Relaxed structures: P42/mnm IrO2(110) on P6/mmm NbB2(10-11)

2 cells of IrO2(110) on 3 of NbB2(10-11), with [1-10] along [1-10-1]; the film is strained by +4.0% and −4.5% in the plane and +0.3% along its normal. The learned potential PET-MAD placed the film on the substrate, for up to three pairs of terminations. DFT then relaxed up to 6 Å on each side of the interface, with the rest of the substrate held and the rest of the film rigid, and the same atoms of each slab alone.

The interface (36 B, 16 Ir, 18 Nb and 32 O atoms), relaxed in r2SCAN+rVV10:
102
Lattice="-4.6474 -4.2684 0 4.6474 -4.2684 0 0 0 38.4" pbc="T T F"
B 0.002 -6.623 7.059
B -1.547 -2.355 7.059
B 1.551 -2.355 7.059
Nb -3.096 -4.146 7.449
Nb 0.002 -4.146 7.449
Nb 3.1 -4.146 7.449
B -1.548 -5.993 7.466
B 1.55 -5.993 7.466
B 0.001 -1.725 7.466
B -1.548 -4.895 9.088
B 1.55 -4.895 9.088
B 0.001 -0.627 9.088
Nb 0.001 -6.731 9.452
Nb -1.548 -2.463 9.452
Nb 1.55 -2.463 9.452
B -3.098 -4.322 9.781
B 0 -4.322 9.781
B 3.098 -4.322 9.781
B -3.098 -3.189 11.178
B 0 -3.189 11.178
B 3.098 -3.189 11.178
Nb -1.548 -5.044 11.527
Nb 1.55 -5.044 11.527
Nb 0.001 -0.776 11.527
B 0 -6.913 11.877
B -1.549 -2.645 11.877
B 1.549 -2.645 11.877
B 0 -5.789 13.268
B -1.549 -1.52 13.268
B 1.549 -1.52 13.268
Nb -3.098 -3.367 13.605
Nb -0.001 -3.353 13.638
Nb 3.094 -3.371 13.599
B -1.553 -5.209 13.976
B 1.555 -5.212 13.98
B -0.004 -0.96 13.953
B 0.002 -8.359 15.298
B -1.531 -4.098 15.468
B 1.526 -4.099 15.457
Nb -0.006 -5.95 15.623
Nb -1.555 -1.66 15.705
Nb 1.546 -1.629 15.677
B 3.085 -3.559 16.042
B -3.086 -3.54 16.072
B 0 -3.545 16.2
B -1.535 -6.697 17.363
B 1.521 -6.676 17.463
Nb -0.025 -8.488 17.645
B -0.004 -2.405 17.674
B -0.036 -6.107 17.907
Nb 1.47 -4.365 18.141
Nb -1.499 -4.27 18.126
B 1.612 -1.963 18.155
B -1.6 -1.857 18.204
O -2.428 -5.867 19.43
O -0.054 -8.155 19.576
O 1.991 -3.995 20.232
O -2.053 -3.693 20.283
Ir 2.343 -5.973 20.356
Ir -0.031 -3.897 20.437
O -0.353 -1.963 20.614
Ir -1.169 -7.01 20.713
O 0.353 -5.793 20.698
Ir -3.574 -4.928 20.765
O -0.087 -8.119 21.932
O -2.354 -5.971 21.901
O 2.269 -6.007 22.532
O -0.033 -3.842 22.561
Ir -0.063 -8.12 23.84
O -0.378 -6.19 23.826
Ir -2.379 -5.99 23.827
Ir 1.107 -4.932 23.778
O -2.699 -4.055 23.814
O 2.583 -3.658 23.816
Ir -1.212 -2.787 23.777
O 0.264 -1.518 23.814
O 2.268 -5.995 25.021
O -0.055 -3.861 25.021
O -0.057 -8.128 25.759
O -2.38 -5.994 25.759
Ir -1.216 -7.06 26.982
Ir 2.269 -5.99 26.988
O 0.256 -5.788 27.01
Ir -3.54 -4.925 26.982
O 1.958 -4.062 26.974
Ir -0.054 -3.856 26.988
O -2.068 -3.654 27.01
O -0.366 -1.928 26.974
O -0.078 -8.15 28.183
O -2.401 -6.016 28.183
O 2.29 -5.961 28.936
O -0.034 -3.827 28.936
Ir -0.028 -8.089 30.099
Ir -2.352 -5.955 30.099
O -0.351 -6.166 30.223
Ir 1.134 -4.888 30.198
O -2.675 -4.032 30.223
O 2.621 -3.613 30.243
Ir -1.19 -2.754 30.198
O 0.298 -1.478 30.243
O 2.288 -5.964 31.35
O -0.036 -3.83 31.35

The strained slab of P42/mnm IrO2(110) alone (16 Ir and 32 O atoms), relaxed in r2SCAN+rVV10:
48
Lattice="-4.6474 -4.2684 0 4.6474 -4.2684 0 0 0 25.6" pbc="T T F"
O -0.064 -8.122 6.849
O -2.387 -5.988 6.848
Ir -1.225 -7.054 8.018
O 0.256 -5.779 7.998
Ir -3.549 -4.92 8.018
O 1.94 -4.061 8.005
O -2.068 -3.645 7.998
O -0.384 -1.926 8.005
Ir 2.26 -5.986 8.102
Ir -0.064 -3.852 8.102
O -0.069 -8.126 9.257
O -2.393 -5.992 9.257
O 2.231 -6.019 10.008
O -0.093 -3.885 10.008
Ir -0.081 -8.14 11.202
O -0.404 -6.21 11.212
Ir -2.404 -6.006 11.202
Ir 1.081 -4.939 11.216
O -2.728 -4.075 11.212
O 2.564 -3.67 11.198
Ir -1.243 -2.805 11.216
O 0.241 -1.536 11.197
O 2.242 -6.008 12.431
O -0.082 -3.874 12.431
O -0.083 -8.141 13.169
O -2.407 -6.007 13.169
Ir -1.243 -7.072 14.392
Ir 2.243 -6.003 14.398
O 0.229 -5.801 14.42
Ir -3.567 -4.938 14.392
O 1.931 -4.075 14.384
Ir -0.081 -3.868 14.398
O -2.095 -3.667 14.42
O -0.392 -1.94 14.384
O -0.104 -8.163 15.593
O -2.428 -6.029 15.593
O 2.263 -5.974 16.346
O -0.06 -3.84 16.346
Ir -0.055 -8.102 17.509
Ir -2.378 -5.968 17.509
O -0.378 -6.179 17.633
Ir 1.107 -4.901 17.608
O -2.702 -4.045 17.633
Ir -1.216 -2.767 17.608
O 2.595 -3.625 17.653
O 0.271 -1.491 17.653
O 2.261 -5.977 18.76
O -0.063 -3.843 18.76
